Relaxed surfaces of S (P3121)

Miller indices refer to the conventional cell with roughly a = 4.4 Å, c = 4.4 Å. A slab's termination, or an adsorbate's site, needn't be the most stable one. Unless it was free, the lattice is the bulk crystal's, which may come from another functional.

A (10-10) slab (S12), relaxed in r2SCAN+D4:
12
Lattice="4.395 0 0 0 4.4704 0 0 0 26.6753" pbc="T T F"
S 0.024 2.645 6.767
S 2.946 1.396 7.496
S 1.48 2.659 8.234
S 0 0.425 10.669
S 2.93 3.628 11.398
S 1.465 0.423 12.131
S 0 2.659 14.544
S 2.93 1.393 15.277
S 1.465 2.66 16.006
S 4.38 0.424 18.441
S 2.914 3.631 19.179
S 1.441 0.41 19.909

A (21-30) slab (S30), relaxed in r2SCAN+D4 with the first 12 atoms held:
30
Lattice="4.395 0 0 0 11.8275 0 0 0 28.1499" pbc="T T F"
S 0 9.931 11.19
S 2.93 8.496 11.466
S 1.465 9.452 12.57
S 0 2.327 12.653
S 2.93 0.893 12.929
S 1.465 1.849 14.034
S 0 6.551 14.116
S 2.93 5.117 14.392
S 1.465 6.073 15.497
S 0 10.775 15.58
S 2.93 9.341 15.856
S 1.465 10.297 16.96
S 0.102 8.561 6.462
S 3.024 7.578 7.519
S 1.564 9.006 7.851
S 4.008 0.19 7.984
S 1.084 1.589 8.346
S 2.55 0.597 9.402
S 3.456 4.447 9.635
S 0.527 5.891 9.854
S 1.992 4.965 10.988
S 3.116 1.878 17.183
S 0.19 3.274 17.568
S 3.836 7.065 18.479
S 1.648 2.209 18.592
S 2.377 5.734 19.114
S 4.075 11.4 19.827
S 0.899 6.916 19.931
S 2.613 10.036 20.359
S 1.147 11.171 21.265

A (11-20) slab (S21), relaxed in r2SCAN+D4 with the first 9 atoms held:
21
Lattice="4.395 0 0 0 7.7429 0 0 0 28.2763" pbc="T T F"
S 0 0.73 11.27
S 2.93 7.012 11.27
S 1.465 0 12.536
S 2.93 3.141 13.506
S 0 4.602 13.506
S 1.465 3.871 14.771
S 0 0.73 15.741
S 2.93 7.012 15.741
S 1.465 0 17.006
S 0.004 0.722 6.793
S 2.926 7.021 6.793
S 1.465 0 8.065
S 2.924 3.148 9.021
S 0.006 4.595 9.021
S 1.465 3.871 10.299
S 2.927 3.143 17.981
S 0.003 4.6 17.981
S 1.465 3.871 19.247
S 4.392 0.734 20.22
S 2.932 7.009 20.22
S 1.465 0 21.473

A (0001) slab (S24), relaxed in r2SCAN+D4 with the first 10 atoms held:
24
Lattice="4.4704 0 0 0 7.7429 0 0 0 31.1799" pbc="T T F"
S 4.049 0.73 12.66
S 1.813 4.602 12.66
S 1.813 3.141 14.125
S 4.049 7.012 14.125
S 0.843 0 15.59
S 3.079 3.871 15.59
S 4.049 0.73 17.055
S 1.813 4.602 17.055
S 1.813 3.141 18.52
S 4.049 7.012 18.52
S 0.939 1.408 7.206
S 1.268 3.453 7.898
S 3.951 0.692 8.396
S 0.277 7.028 9.704
S 1.007 3.528 9.835
S 2.804 3.823 11.08
S 1.078 0.236 11.326
S 3.313 3.635 19.854
S 0.569 0.048 20.1
S 3.242 0.343 21.345
S 2.512 4.587 21.476
S 1.716 3.18 22.784
S 3.503 0.419 23.282
S 3.174 2.464 23.974
